Relaxed surfaces of GaGeTe (R-3m)

Miller indices refer to the conventional cell with roughly a = 4.1 Å, c = 36.0 Å. A slab's termination, or an adsorbate's site, needn't be the most stable one. Unless it was free, the lattice is the bulk crystal's, which may come from another functional.

A (0001) slab (2 Ga, 2 Ge and 2 Te atoms), relaxed in r2SCAN+D4:
6
Lattice="4.0522 0 0 -2.0261 3.5093 0 0 0 22.425" pbc="T T F"
Te 0 0 7.131
Ga 2.026 1.17 8.387
Ge 2.026 1.17 10.814
Ge 0 2.34 11.611
Ga 0 2.34 14.038
Te 0 0 15.294
